Relaxed crystal structures

GdAg (Pm-3m), relaxed in PBE:
{"group": "Pm-3m", "cell": {"a": 3.686}, "sites": [["Gd", "1a", 0, 0, 0], ["Ag", "1b", 0.5, 0.5, 0.5]]}

PrSn (Pm-3m), relaxed in PBE:
{"group": "Pm-3m", "cell": {"a": 3.926}, "sites": [["Pr", "1a", 0, 0, 0], ["Sn", "1b", 0.5, 0.5, 0.5]]}

CaPb (Pm-3m), relaxed in PBE:
{"group": "Pm-3m", "cell": {"a": 3.952}, "sites": [["Ca", "1a", 0, 0, 0], ["Pb", "1b", 0.5, 0.5, 0.5]]}

CaSn (Pm-3m), relaxed in PBE:
{"group": "Pm-3m", "cell": {"a": 3.871}, "sites": [["Ca", "1a", 0, 0, 0], ["Sn", "1b", 0.5, 0.5, 0.5]]}
